Relaxed structures from a DFT study of tricarbonyl(2,3-dimethylbutadiene)ruthenium adsorbed on Si0.5Ge0.5(100)-(2×1), with one H on each dimer atom

They can include metastable forms and reference structures, such as a clean host or a free molecule. Learned potentials proposed many of the starting structures, and made any amorphous part.

A slab (C9Ge28H34O3RuSi28), relaxed in r2SCAN+rVV10 with the first 32 atoms held:
103
Lattice="11.0667 0 0 0 11.0667 0 0 0 32" pbc="T T F"
H 3.598 0.842 5.015
H 9.121 0.841 5.006
H 4.704 1.916 5.021
H 10.257 1.954 5.036
H 0.807 3.582 5.037
H 6.372 3.599 5.017
H 1.93 4.685 5.029
H 7.483 4.721 5.046
H 9.133 6.326 5.044
H 3.584 6.371 5
H 4.724 7.489 5.036
H 10.237 7.505 5.044
H 0.831 9.102 5.049
H 6.342 9.119 5.042
H 1.928 10.234 5.017
H 7.467 10.225 5.018
Ge 2.767 0 5.959
Ge 8.3 0 5.959
Si 0 2.767 5.959
Ge 5.533 2.767 5.959
Ge 2.767 5.533 5.959
Si 8.3 5.533 5.959
Si 0 8.3 5.959
Si 5.533 8.3 5.959
Si 1.383 1.383 7.343
Ge 6.917 1.383 7.343
Si 4.15 4.15 7.343
Ge 9.683 4.15 7.343
Si 1.383 6.917 7.343
Si 6.917 6.917 7.343
Ge 4.15 9.683 7.343
Ge 9.683 9.683 7.343
Si 2.724 2.806 8.675
Si 0.05 5.511 8.702
Ge 5.535 5.532 8.722
Ge 2.753 8.279 8.742
Si 8.259 8.302 8.689
Si 5.551 11.046 8.713
Ge 11.063 0.047 8.761
Ge 8.333 2.74 8.787
Ge 4.122 1.385 9.982
Ge 9.664 6.895 9.985
Si 1.365 4.125 10.135
Si 6.936 4.161 10.062
Si 1.394 9.703 10.056
Si 9.714 1.399 10.233
Ge 4.163 6.919 10.22
Ge 6.909 9.669 10.169
Ge 5.54 2.77 11.367
Si 8.284 5.538 11.362
Ge 11.047 8.324 11.358
Si 2.771 11.06 11.351
Si 0.034 2.766 11.585
Ge 2.729 5.489 11.61
Si 5.541 8.306 11.636
Ge 8.339 11.061 11.643
Si 1.464 1.292 12.818
Si 6.99 6.838 12.839
Si 4.088 9.778 12.828
Ge 6.828 1.436 12.945
Ge 4.225 4.074 12.941
Ge 9.634 4.236 12.869
Ge 1.282 6.98 12.916
Si 9.776 9.604 12.912
Si 0.522 10.582 14.042
Si 4.989 0.455 14.114
Ge 3.262 2.178 14.143
Si 6.058 5.082 14.107
Si 10.525 6.056 14.14
Ge 8.797 7.778 14.118
Ge 2.274 8.867 14.1
Ge 7.767 3.33 14.166
H 0.188 10.989 15.437
H 5.309 0.039 15.51
H 5.712 5.496 15.5
H 10.868 5.695 15.545
H 8.361 8.124 15.549
H 2.671 8.529 15.55
H 2.857 2.523 15.583
H 8.152 3.005 15.62
O 8.15 10.938 15.85
O 0.139 2.96 16.124
C 8.799 0.303 16.693
C 10.71 2.238 16.864
H 0.491 9.093 16.889
H 1.945 10.596 17.017
H 10.001 8.514 17.497
H 2.436 1.018 17.835
C 10.976 8.905 17.79
C 2.039 0.014 17.988
Ru 9.913 0.996 18.077
H 0.42 8.118 18.355
H 2.781 10.521 18.567
C 10.82 10.118 18.656
C 0.749 0.067 18.751
C 8.652 2.155 18.931
H 8.801 9.645 19.223
C 9.615 10.337 19.411
H 1.118 2.029 19.549
O 7.908 2.829 19.481
C 0.433 1.19 19.592
H 9.673 10.679 20.437
H 11.063 1.028 20.57

A slab (C9Ge28H34O3RuSi28), relaxed in r2SCAN+rVV10 with the first 32 atoms held:
103
Lattice="11.0667 0 0 0 11.0667 0 0 0 32" pbc="T T F"
H 3.598 0.842 5.015
H 9.121 0.841 5.006
H 4.704 1.916 5.021
H 10.257 1.954 5.036
H 0.807 3.582 5.037
H 6.372 3.599 5.017
H 1.93 4.685 5.029
H 7.483 4.721 5.046
H 9.133 6.326 5.044
H 3.584 6.371 5
H 4.724 7.489 5.036
H 10.237 7.505 5.044
H 0.831 9.102 5.049
H 6.342 9.119 5.042
H 1.928 10.234 5.017
H 7.467 10.225 5.018
Ge 2.767 0 5.959
Ge 8.3 0 5.959
Si 0 2.767 5.959
Ge 5.533 2.767 5.959
Ge 2.767 5.533 5.959
Si 8.3 5.533 5.959
Si 0 8.3 5.959
Si 5.533 8.3 5.959
Si 1.383 1.383 7.343
Ge 6.917 1.383 7.343
Si 4.15 4.15 7.343
Ge 9.683 4.15 7.343
Si 1.383 6.917 7.343
Si 6.917 6.917 7.343
Ge 4.15 9.683 7.343
Ge 9.683 9.683 7.343
Si 2.723 2.808 8.676
Si 0.05 5.512 8.703
Ge 5.533 5.534 8.721
Ge 2.753 8.278 8.74
Si 8.259 8.302 8.69
Si 5.549 11.047 8.714
Ge 11.064 0.046 8.761
Ge 8.334 2.74 8.785
Ge 4.116 1.384 9.985
Ge 9.665 6.897 9.989
Si 1.364 4.128 10.138
Si 6.937 4.164 10.057
Si 1.394 9.698 10.053
Si 9.715 1.401 10.229
Ge 4.16 6.919 10.22
Ge 6.905 9.667 10.169
Ge 5.537 2.777 11.357
Si 8.282 5.54 11.362
Ge 11.055 8.321 11.364
Si 2.764 11.054 11.353
Si 0.032 2.767 11.587
Ge 2.724 5.495 11.616
Si 5.535 8.305 11.637
Ge 8.342 11.06 11.633
Si 1.451 1.282 12.819
Si 6.986 6.839 12.84
Si 4.077 9.771 12.832
Ge 6.832 1.442 12.926
Ge 4.228 4.082 12.936
Ge 9.629 4.236 12.868
Ge 1.286 6.986 12.937
Si 9.781 9.609 12.907
Si 4.997 0.455 14.093
Ge 3.265 2.174 14.11
Si 6.061 5.079 14.109
Si 10.514 6.062 14.138
Ge 8.79 7.79 14.115
Ge 2.266 8.878 14.126
Si 0.51 10.585 14.07
Ge 7.763 3.327 14.165
H 5.338 0.05 15.492
H 2.845 2.523 15.545
H 5.733 5.492 15.505
H 10.838 5.688 15.547
H 8.367 8.162 15.545
H 0.165 10.969 15.469
H 8.129 2.986 15.617
H 2.665 8.565 15.577
O 10.872 2.626 15.904
O 2.901 5.681 15.92
C 0.464 3.107 16.71
C 2.409 5.016 16.716
H 3.143 0.758 17.082
H 4.652 2.199 17.069
H 1.571 0.302 17.75
H 5.176 3.766 17.699
C 2.564 0.676 18.001
C 4.769 2.793 17.975
Ru 1.608 3.884 18.027
H 5.514 2.295 18.604
H 3.046 10.989 18.631
C 3.494 2.953 18.747
C 2.466 1.966 18.759
C 0.387 5.141 18.794
O 10.734 5.879 19.292
H 0.443 1.612 19.398
H 3.938 4.965 19.363
C 1.282 2.289 19.511
C 3.228 4.156 19.492
H 1.371 2.72 20.501
H 2.808 4.093 20.488

A slab (C9Ge28H34O3RuSi28), relaxed in r2SCAN+rVV10 with the first 32 atoms held:
103
Lattice="11.0667 0 0 0 11.0667 0 0 0 32" pbc="T T F"
H 3.598 0.842 5.015
H 9.121 0.841 5.006
H 4.704 1.916 5.021
H 10.257 1.954 5.036
H 0.807 3.582 5.037
H 6.372 3.599 5.017
H 1.93 4.685 5.029
H 7.483 4.721 5.046
H 9.133 6.326 5.044
H 3.584 6.371 5
H 4.724 7.489 5.036
H 10.237 7.505 5.044
H 0.831 9.102 5.049
H 6.342 9.119 5.042
H 1.928 10.234 5.017
H 7.467 10.225 5.018
Ge 2.767 0 5.959
Ge 8.3 0 5.959
Si 0 2.767 5.959
Ge 5.533 2.767 5.959
Ge 2.767 5.533 5.959
Si 8.3 5.533 5.959
Si 0 8.3 5.959
Si 5.533 8.3 5.959
Si 1.383 1.383 7.343
Ge 6.917 1.383 7.343
Si 4.15 4.15 7.343
Ge 9.683 4.15 7.343
Si 1.383 6.917 7.343
Si 6.917 6.917 7.343
Ge 4.15 9.683 7.343
Ge 9.683 9.683 7.343
Si 2.724 2.807 8.675
Si 0.051 5.511 8.704
Ge 5.532 5.534 8.719
Ge 2.753 8.279 8.742
Si 8.258 8.303 8.688
Si 5.548 11.048 8.716
Ge 11.064 0.047 8.758
Ge 8.333 2.741 8.787
Ge 4.116 1.386 9.988
Ge 9.665 6.899 9.985
Si 1.368 4.126 10.138
Si 6.93 4.163 10.057
Si 1.397 9.708 10.053
Si 9.718 1.401 10.229
Ge 4.161 6.918 10.22
Ge 6.906 9.667 10.168
Ge 5.532 2.78 11.365
Si 8.277 5.541 11.353
Ge 11.056 8.328 11.354
Si 2.764 11.062 11.362
Si 0.039 2.763 11.587
Ge 2.732 5.489 11.617
Si 5.535 8.306 11.636
Ge 8.341 11.063 11.631
Si 1.457 1.289 12.84
Ge 9.627 4.233 12.849
Si 6.984 6.837 12.836
Si 4.082 9.776 12.834
Ge 6.83 1.44 12.926
Ge 1.292 6.992 12.917
Si 9.785 9.615 12.902
Ge 4.227 4.079 12.956
Si 5.002 0.453 14.105
Si 6.07 5.079 14.115
Si 10.516 6.063 14.098
Ge 8.793 7.792 14.098
Ge 2.266 8.877 14.119
Si 0.51 10.584 14.078
Ge 3.269 2.174 14.151
Ge 7.772 3.325 14.157
H 5.355 0.04 15.496
H 5.756 5.49 15.514
H 10.856 5.679 15.498
H 8.376 8.157 15.535
H 0.164 10.958 15.479
H 2.87 2.503 15.599
H 8.153 2.979 15.605
H 2.669 8.552 15.566
O 2.924 5.694 15.869
O 10.906 2.636 16.027
C 2.272 5.237 16.697
C 0.339 3.322 16.799
H 10.609 7.552 16.991
H 9.126 6.087 17.08
H 1.113 8.081 17.61
H 8.642 4.548 17.805
C 0.134 7.694 17.894
C 9.038 5.541 18.019
Ru 1.151 4.507 18.057
H 10.707 8.465 18.495
H 8.298 6.06 18.637
C 0.276 6.444 18.71
C 10.331 5.441 18.77
C 2.394 3.299 18.866
H 2.305 6.863 19.287
O 3.126 2.595 19.395
H 9.931 3.459 19.495
C 1.48 6.179 19.452
C 10.633 4.283 19.568
H 1.419 5.8 20.465
H 0.006 4.401 20.55

A slab (C9Ge28H34O3RuSi28), relaxed in r2SCAN+rVV10 with the first 32 atoms held:
103
Lattice="11.0667 0 0 0 11.0667 0 0 0 32" pbc="T T F"
H 3.598 0.842 5.015
H 9.121 0.841 5.006
H 4.704 1.916 5.021
H 10.257 1.954 5.036
H 0.807 3.582 5.037
H 6.372 3.599 5.017
H 1.93 4.685 5.029
H 7.483 4.721 5.046
H 9.133 6.326 5.044
H 3.584 6.371 5
H 4.724 7.489 5.036
H 10.237 7.505 5.044
H 0.831 9.102 5.049
H 6.342 9.119 5.042
H 1.928 10.234 5.017
H 7.467 10.225 5.018
Ge 2.767 0 5.959
Ge 8.3 0 5.959
Si 0 2.767 5.959
Ge 5.533 2.767 5.959
Ge 2.767 5.533 5.959
Si 8.3 5.533 5.959
Si 0 8.3 5.959
Si 5.533 8.3 5.959
Si 1.383 1.383 7.343
Ge 6.917 1.383 7.343
Si 4.15 4.15 7.343
Ge 9.683 4.15 7.343
Si 1.383 6.917 7.343
Si 6.917 6.917 7.343
Ge 4.15 9.683 7.343
Ge 9.683 9.683 7.343
Si 2.725 2.806 8.675
Si 0.051 5.513 8.701
Ge 5.532 5.536 8.722
Ge 2.754 8.278 8.742
Si 8.258 8.303 8.689
Si 5.55 11.045 8.713
Ge -0.001 0.044 8.762
Ge 8.332 2.741 8.787
Ge 4.117 1.379 9.983
Ge 9.668 6.901 9.984
Si 1.369 4.13 10.134
Si 6.934 4.165 10.059
Si 1.399 9.701 10.059
Si 9.715 1.399 10.228
Ge 4.163 6.923 10.225
Ge 6.903 9.665 10.17
Ge 5.532 2.774 11.357
Si 8.282 5.548 11.354
Ge 11.057 8.321 11.364
Si 2.773 11.053 11.362
Si 0.038 2.765 11.575
Ge 2.727 5.497 11.617
Si 5.535 8.309 11.65
Ge 8.339 11.056 11.631
Si 1.458 1.29 12.818
Ge 9.639 4.242 12.843
Si 6.995 6.845 12.844
Ge 6.824 1.433 12.923
Ge 4.222 4.074 12.938
Ge 1.287 6.986 12.938
Si 9.78 9.608 12.906
Si 4.083 9.778 12.858
Si 4.992 0.471 14.118
Ge 3.255 2.183 14.141
Ge 7.784 3.316 14.137
Si 6.075 5.065 14.08
Si 10.521 6.05 14.137
Ge 8.806 7.783 14.119
Ge 2.253 8.885 14.13
Si 0.502 10.6 14.066
H 5.344 0.103 15.518
H 5.732 5.462 15.475
H 10.83 5.651 15.54
H 0.155 11.011 15.459
H 2.824 2.511 15.578
H 8.185 2.982 15.587
H 8.409 8.159 15.553
H 2.622 8.56 15.586
O 2.6 5.385 15.906
O 5.665 8.469 15.941
C 3.253 5.874 16.712
C 5.17 7.808 16.739
H 6.013 3.63 17.019
H 7.477 5.122 17.058
H 4.462 3.089 17.673
H 7.962 6.67 17.762
C 5.439 3.494 17.936
C 7.573 5.677 17.99
Ru 4.378 6.659 18.039
H 5.954 2.74 18.54
H 8.323 5.167 18.604
C 5.292 4.756 18.731
C 6.288 5.776 18.756
C 3.127 7.88 18.817
H 3.278 4.318 19.345
O 2.392 8.599 19.32
H 6.66 7.784 19.427
C 4.093 5.02 19.482
C 5.976 6.949 19.528
H 4.159 5.425 20.485
H 5.545 6.848 20.517
